Relaxed structures from a DFT study of the aqueous cleavage of the Ge-H bond of Ge(SiH3)3-H (a cluster model of SiGe) by F⁻; 3 further explicit waters

They can include metastable forms and fragments. Learned potentials proposed many of the starting structures.

The reactants' complex (1 F, 1 Ge, 16 H, 3 O and 3 Si atoms, charge -1, singlet), relaxed in B3LYP-D4 in a continuum of water:
24
pbc="F F F"
Si -1.308 1.669 -2.916
Ge -0.412 0.553 -0.999
Si -0.471 -1.808 -1.364
Si 1.835 1.283 -0.632
H -1.287 0.915 0.222
F 0.287 -0.733 2.891
O -2.065 -1.433 2.055
O 2.236 -2.209 2.058
O 0.238 1.851 2.72
H -1.298 3.144 -2.724
H -2.708 1.238 -3.174
H -0.489 1.346 -4.114
H 0.251 -2.541 -0.293
H -1.871 -2.302 -1.422
H 0.188 -2.112 -2.662
H 2.624 1.044 -1.87
H 1.874 2.736 -0.326
H 2.472 0.537 0.482
H -1.156 -1.163 2.37
H -2.308 -0.751 1.413
H 1.974 -2.512 1.176
H 1.476 -1.636 2.363
H 0.264 0.854 2.777
H -0.345 2.032 1.969

The products' complex (1 F, 1 Ge, 16 H, 3 O and 3 Si atoms, charge -1, singlet), relaxed in B3LYP-D4 in a continuum of water:
24
pbc="F F F"
Si 1.203 0.42 -1.382
Ge -0.464 -0.299 0.166
Si -2.716 -0.039 -0.558
Si -0.041 0.221 2.454
H 2.9 -0.955 1.226
F -0.764 2.068 0.197
O -0.34 -2.219 0.094
O 1.01 3.837 0.704
O -0.732 -2.972 -2.476
H 2.193 1.31 -0.719
H 1.948 -0.734 -1.96
H 0.587 1.168 -2.51
H -3.374 -1.352 -0.81
H -3.517 0.674 0.471
H -2.771 0.741 -1.822
H -1.226 0.876 3.069
H 0.259 -1.004 3.249
H 1.122 1.137 2.579
H 2.596 -1.64 1.09
H 0.533 -2.52 0.389
H 1.86 3.4 0.552
H 0.324 3.128 0.507
H -0.03 -2.532 -2.979
H -0.56 -2.714 -1.531

An intermediate (1 F, 1 Ge, 16 H, 3 O and 3 Si atoms, charge -1, singlet), relaxed in B3LYP-D4 in a continuum of water:
24
pbc="F F F"
Si -1.693 2.223 1.175
Ge 0.552 1.598 0.606
Si 1.444 -0.387 1.606
Si 1.363 2.233 -1.551
H -2.291 -1.322 0.329
F 1.44 2.883 1.675
O 0.773 -2.36 -1.752
O -0.608 -0.056 -0.902
O -1.086 -3.427 -0.06
H -1.688 3.648 1.602
H -2.608 2.073 0.017
H -2.198 1.399 2.303
H 2.25 -1.148 0.618
H 2.32 -0.024 2.752
H 0.347 -1.256 2.099
H 2.377 3.315 -1.43
H 1.993 1.066 -2.221
H 0.246 2.727 -2.396
H 1.628 -2.395 -1.296
H 0.145 -2.841 -1.153
H -1.331 -0.57 -0.392
H -0.035 -0.767 -1.267
H -1.716 -4.036 -0.477
H -1.624 -2.575 0.113

An intermediate (1 F, 1 Ge, 16 H, 3 O and 3 Si atoms, charge -1, singlet), relaxed in B3LYP-D4 in a continuum of water:
24
pbc="F F F"
Si -1.336 1.506 1.704
Ge -0.652 -0.771 1.423
Si 1.224 -1.523 2.707
Si -0.915 -1.747 -0.753
H 0.867 1.389 -1.911
F -2.052 -1.652 2.312
O 1.818 -0.276 -3.522
O 1.344 0.435 0.253
O -1.352 2.228 -2.691
H -1.65 2.114 0.387
H -0.252 2.291 2.35
H -2.55 1.572 2.561
H 1.987 -0.362 3.23
H 2.123 -2.353 1.865
H 0.756 -2.344 3.855
H 0.405 -2.076 -1.346
H -1.64 -0.825 -1.662
H -1.705 -2.999 -0.614
H 1.609 -1.137 -3.129
H 1.432 0.386 -2.871
H 1.147 0.858 -0.661
H 1.751 1.148 0.77
H -0.463 1.886 -2.37
H -1.895 2.251 -1.888

A reactant or product on its own (1 Ge, 10 H and 3 Si atoms, singlet), relaxed in B3LYP-D4 in a continuum of water:
14
pbc="F F F"
Si 1.517 1.681 0.146
Ge -0.335 0.299 -0.47
Si 0.434 -1.801 -1.315
Si -1.781 -0.033 1.405
H 1.044 2.999 0.644
H 2.298 1.022 1.225
H 2.415 1.908 -1.017
H -1.134 1.016 -1.584
H 1.203 -2.516 -0.263
H -0.711 -2.655 -1.726
H 1.32 -1.6 -2.492
H -2.95 -0.87 1.029
H -2.279 1.27 1.921
H -1.041 -0.719 2.496

A reactant or product on its own (1 F, 1 Ge, 9 H and 3 Si atoms, singlet), relaxed in B3LYP-D4 in a continuum of water:
14
pbc="F F F"
F 1.434 1.376 1.037
Ge 0.258 0.251 0.186
Si -0.24 -1.398 1.863
Si 1.549 -0.556 -1.673
Si -1.567 1.71 -0.377
H -0.883 -0.749 3.033
H 1.014 -2.068 2.29
H -1.166 -2.399 1.275
H 2.745 -1.278 -1.171
H 0.705 -1.481 -2.471
H 1.975 0.588 -2.517
H -1.08 2.81 -1.246
H -2.149 2.275 0.866
H -2.597 0.92 -1.098
